Relaxed surfaces of C5H10O2N2 (P-1)

Miller indices refer to the conventional cell with roughly a = 5.0 Å, b = 4.4 Å, c = 14.6 Å, alpha = 90.0°, beta = 90.0°, gamma = 90.0°. A slab's termination, or an adsorbate's site, needn't be the most stable one. Unless it was free, the lattice is the bulk crystal's, which may come from another functional.

A (001) slab (10 C, 20 H, 4 N and 4 O atoms), relaxed in r2SCAN+rVV10 with the first 11 atoms held:
38
Lattice="4.3721 0 0 -0.0099 5.0328 0 0 0 25.7386" pbc="T T F"
H 0.282 3.829 10.851
N 4.088 3.54 11.629
H 3.87 2.559 11.75
O 3.945 0.672 12.256
C 3.637 4.495 12.481
H 0.744 1.438 13.267
H 2.012 2.588 13.54
O 2.92 4.121 13.477
H 2.263 0.927 13.658
N 1.585 1.684 13.829
H 1.367 1.724 14.84
H 1.4 1.237 6.5
H 3.578 2.495 6.504
H 1.39 3.754 6.504
H 3.573 5.013 6.504
C 1.397 1.237 7.604
C 3.579 2.495 7.609
C 1.391 3.754 7.608
C 3.574 5.012 7.608
C 2.853 1.237 8.071
C 0.665 2.494 8.065
C 2.847 3.753 8.069
C 0.659 5.013 8.065
H 2.852 1.235 9.175
H 0.669 2.479 9.169
H 2.844 3.754 9.172
H 0.662 5.029 9.17
H 3.017 4.305 15.233
N 2.809 4.343 16.246
H 2.127 0.052 16.424
H 2.388 3.435 16.536
O 1.461 1.938 16.604
H 3.652 4.601 16.8
C 0.787 1.534 17.618
O 0.466 0.323 17.797
H 0.569 3.445 18.392
N 0.434 2.455 18.553
H 4.188 2.162 19.288

A (001) slab (10 C, 20 H, 4 N and 4 O atoms), relaxed in r2SCAN+rVV10:
38
Lattice="4.3721 0 0 -0.0099 5.0328 0 0 0 27.0023" pbc="T T F"
H 3.112 3.253 6.681
N 2.72 3.358 7.61
H 2.077 4.179 7.632
O 1.484 0.851 7.914
H 2.239 2.461 7.864
H 3.507 3.618 8.26
C 0.719 0.514 8.879
O 0.363 4.343 9.111
H 0.495 2.458 9.601
N 0.245 1.483 9.705
H 4.019 1.208 10.463
H 1.462 1.257 12.164
H 3.632 2.531 12.171
H 1.45 3.777 12.163
H 3.631 5.018 12.169
C 3.643 0 13.274
C 1.457 1.258 13.267
C 3.637 2.517 13.275
C 1.45 3.775 13.268
C 0.729 0 13.728
C 2.912 1.258 13.734
C 0.725 2.515 13.727
C 2.905 3.775 13.735
H 0.732 0.015 14.833
H 2.912 1.255 14.839
H 0.73 2.502 14.832
H 2.901 3.776 14.839
H 0.344 3.825 16.539
N 4.117 3.55 17.297
H 3.867 2.575 17.401
O 3.999 0.69 17.892
C 3.643 4.519 18.124
H 0.855 1.415 18.743
H 2.124 2.571 19.138
O 2.878 4.181 19.088
H 2.285 0.853 19.37
N 1.642 1.675 19.392
H 1.25 1.78 20.321
